Relaxed surfaces of BaMn2Co4Ge2 (P4/mmm)

Miller indices refer to the conventional cell with roughly a = 4.0 Å, c = 8.8 Å. A slab's termination, or an adsorbate's site, needn't be the most stable one. Unless it was free, the lattice is the bulk crystal's, which may come from another functional.

A (001) slab (4 Ba, 16 Co, 8 Ge and 8 Mn atoms, net moment 44.9 μB), relaxed in r2SCAN:
36
Lattice="5.8034 0 0 0 5.8034 0 0 0 33.6685" pbc="T T F"
Ba 2.902 0 8.328
Ge 0 0 9.758
Ge 2.902 2.902 9.758
Co 1.344 1.558 10.951
Co 4.459 1.558 10.951
Co 1.344 4.246 10.951
Co 4.459 4.246 10.951
Mn 2.902 0 12.213
Mn 0 0 12.346
Mn 2.902 2.902 12.346
Mn 0 2.902 12.504
Co 1.536 1.366 13.756
Co 4.268 1.366 13.756
Co 1.536 4.438 13.756
Co 4.268 4.438 13.756
Ge 0 0 14.916
Ge 2.902 2.902 14.916
Ba 0 2.902 16.708
Ba 2.902 0 16.96
Ge 0 0 18.753
Ge 2.902 2.902 18.753
Co 1.366 1.536 19.913
Co 4.438 1.536 19.913
Co 1.366 4.268 19.913
Co 4.438 4.268 19.913
Mn 2.902 0 21.165
Mn 0 0 21.322
Mn 2.902 2.902 21.322
Mn 0 2.902 21.456
Co 1.558 1.344 22.717
Co 4.246 1.344 22.717
Co 1.558 4.459 22.717
Co 4.246 4.459 22.717
Ge 0 0 23.911
Ge 2.902 2.902 23.911
Ba 0 2.902 25.34

A (001) slab (2 Ba, 8 Co, 4 Ge and 4 Mn atoms, net moment 21.9 μB), relaxed in r2SCAN with the first 7 atoms held:
18
Lattice="4.1036 0 0 0 4.1036 0 0 0 31.767" pbc="T T F"
Mn 0 0 12.367
Mn 2.052 2.052 12.367
Co 2.052 0 13.782
Co 0 2.052 13.782
Ge 0 0 14.933
Ba 2.052 2.052 16.834
Ge 0 0 18.736
Ba 2.052 2.052 8.208
Ge 0 0 9.765
Co 2.052 0 10.979
Co 0 2.052 10.979
Co 2.052 0 19.9
Co 0 2.052 19.9
Mn 0 0 21.318
Mn 2.052 2.052 21.32
Co 2.052 0 22.723
Co 0 2.052 22.723
Ge 0 0 23.89
